Relaxed structures from a DFT study of RuCp2 adsorbed on bare Si0.5Ge0.5(100), with buckled dimers (p(2×2))

They can include metastable forms and reference structures, such as a clean host or a free molecule. Learned potentials proposed many of the starting structures, and made any amorphous part.

A slab (C10Ge28H26RuSi28), relaxed in r2SCAN+rVV10 with the first 32 atoms held:
93
Lattice="11.0667 0 0 0 11.0667 0 0 0 31" pbc="T T F"
H 3.598 0.842 5.015
H 9.121 0.841 5.006
H 4.704 1.916 5.021
H 10.257 1.954 5.036
H 0.807 3.582 5.037
H 6.372 3.599 5.017
H 1.93 4.685 5.029
H 7.483 4.721 5.046
H 9.133 6.326 5.044
H 3.584 6.371 5
H 4.724 7.489 5.036
H 10.237 7.505 5.044
H 0.831 9.102 5.049
H 6.342 9.119 5.042
H 1.928 10.234 5.017
H 7.467 10.225 5.018
Ge 2.767 0 5.959
Ge 8.3 0 5.959
Si 0 2.767 5.959
Ge 5.533 2.767 5.959
Ge 2.767 5.533 5.959
Si 8.3 5.533 5.959
Si 0 8.3 5.959
Si 5.533 8.3 5.959
Si 1.383 1.383 7.343
Ge 6.917 1.383 7.343
Si 4.15 4.15 7.343
Ge 9.683 4.15 7.343
Si 1.383 6.917 7.343
Si 6.917 6.917 7.343
Ge 4.15 9.683 7.343
Ge 9.683 9.683 7.343
Si 2.72 2.812 8.67
Si 0.042 5.524 8.701
Ge 5.544 5.524 8.721
Ge 2.767 8.263 8.738
Si 8.234 8.33 8.688
Si 5.543 11.058 8.722
Ge 0.009 0.031 8.767
Ge 8.343 2.722 8.786
Ge 4.115 1.408 9.997
Ge 9.646 6.929 9.967
Si 1.355 4.127 10.119
Si 6.954 4.153 10.056
Si 1.437 9.699 10.06
Si 9.711 1.366 10.233
Ge 4.188 6.919 10.218
Ge 6.885 9.682 10.194
Si 8.286 5.554 11.349
Ge 5.589 2.756 11.398
Ge 11.062 8.331 11.376
Si 2.821 11.031 11.381
Si 0.03 2.752 11.549
Ge 2.735 5.486 11.576
Si 5.526 8.306 11.67
Ge 8.33 11.061 11.677
Si 1.44 1.282 12.799
Ge 9.595 4.164 12.852
Si 7.036 6.891 12.865
Si 4.059 9.724 12.919
Ge 6.894 1.484 13.028
Ge 4.128 4.038 12.976
Ge 1.405 7.018 12.963
Si 9.639 9.502 12.988
Si 6.248 4.837 13.648
Si 0.654 10.297 13.616
Si 10.36 6.254 13.656
Si 5.009 0.456 14.111
Ge 3.258 2.084 14.197
Ge 2.367 8.764 14.446
Ge 7.916 3.263 14.5
Ge 8.671 7.812 14.49
H 1.267 3.95 14.709
C 1.472 3.8 15.758
C 5 0.484 16.02
H 3.026 5.36 16.182
H 0.019 2.184 16.312
H 5.954 2.577 16.284
H 2.991 10.482 16.429
H 5.757 10.86 16.43
C 2.393 4.562 16.541
C 5.167 1.898 16.589
Ru 2.976 2.415 16.631
C 0.796 2.871 16.61
C 3.629 0.258 16.663
C 3.635 0.872 17.947
C 4.615 1.916 17.901
C 1.293 3.075 17.927
C 2.273 4.112 17.885
H 4.869 2.595 18.701
H 2.832 4.49 18.727
H 3.01 0.616 18.79
H 0.982 2.532 18.807

A slab (C10Ge28H26RuSi28), relaxed in r2SCAN+rVV10 with the first 32 atoms held:
93
Lattice="11.0667 0 0 0 11.0667 0 0 0 31" pbc="T T F"
H 3.598 0.842 5.015
H 9.121 0.841 5.006
H 4.704 1.916 5.021
H 10.257 1.954 5.036
H 0.807 3.582 5.037
H 6.372 3.599 5.017
H 1.93 4.685 5.029
H 7.483 4.721 5.046
H 9.133 6.326 5.044
H 3.584 6.371 5
H 4.724 7.489 5.036
H 10.237 7.505 5.044
H 0.831 9.102 5.049
H 6.342 9.119 5.042
H 1.928 10.234 5.017
H 7.467 10.225 5.018
Ge 2.767 0 5.959
Ge 8.3 0 5.959
Si 0 2.767 5.959
Ge 5.533 2.767 5.959
Ge 2.767 5.533 5.959
Si 8.3 5.533 5.959
Si 0 8.3 5.959
Si 5.533 8.3 5.959
Si 1.383 1.383 7.343
Ge 6.917 1.383 7.343
Si 4.15 4.15 7.343
Ge 9.683 4.15 7.343
Si 1.383 6.917 7.343
Si 6.917 6.917 7.343
Ge 4.15 9.683 7.343
Ge 9.683 9.683 7.343
Si 2.712 2.818 8.67
Si 0.039 5.518 8.697
Ge 5.545 5.518 8.725
Ge 2.761 8.269 8.739
Si 8.251 8.318 8.685
Si 5.54 11.064 8.716
Ge 0.002 0.038 8.77
Ge 8.353 2.716 8.791
Ge 4.09 1.395 9.99
Ge 9.652 6.907 9.977
Si 1.337 4.123 10.124
Si 6.957 4.139 10.059
Si 1.407 9.684 10.059
Ge 4.179 6.917 10.214
Ge 6.913 9.703 10.162
Si 9.73 1.386 10.259
Si 2.727 0.02 11.371
Ge 5.529 2.779 11.4
Si 8.274 5.548 11.363
Ge 11.01 8.347 11.374
Si 0.053 2.755 11.609
Ge 2.723 5.476 11.568
Si 5.565 8.32 11.604
Ge 8.357 11.043 11.679
Si 7.041 6.937 12.849
Si 4.129 9.786 12.804
Si 1.465 1.298 12.895
Ge 9.582 4.177 12.894
Ge 1.359 6.979 12.928
Ge 6.967 1.532 13.035
Ge 4.066 4.025 13.009
Si 9.749 9.562 12.991
Si 6.158 4.921 13.6
Si 4.829 0.768 13.669
Si 10.303 6.291 13.674
Ge 2.25 8.952 14.038
Si 0.495 10.581 14.15
Ge 3.094 2.265 14.504
Ge 7.805 3.38 14.528
Ge 8.662 7.894 14.463
H 9.849 1.408 14.64
C 9.991 1.189 15.687
C 2.318 8.849 16.006
H 8.471 10.646 16.07
H 0.497 2.672 16.285
H 0.279 7.804 16.276
H 3.058 8.109 16.352
H 3.323 10.891 16.373
C 9.23 0.245 16.451
C 10.876 1.89 16.565
C 0.925 8.621 16.573
C 2.506 10.226 16.621
Ru 0.318 10.797 16.572
C 9.641 0.377 17.804
C 10.649 1.385 17.874
C 0.878 9.202 17.873
C 1.884 10.224 17.902
H 9.262 10.866 18.633
H 0.206 8.94 18.676
H 2.11 10.877 18.733
H 0.098 1.703 18.767
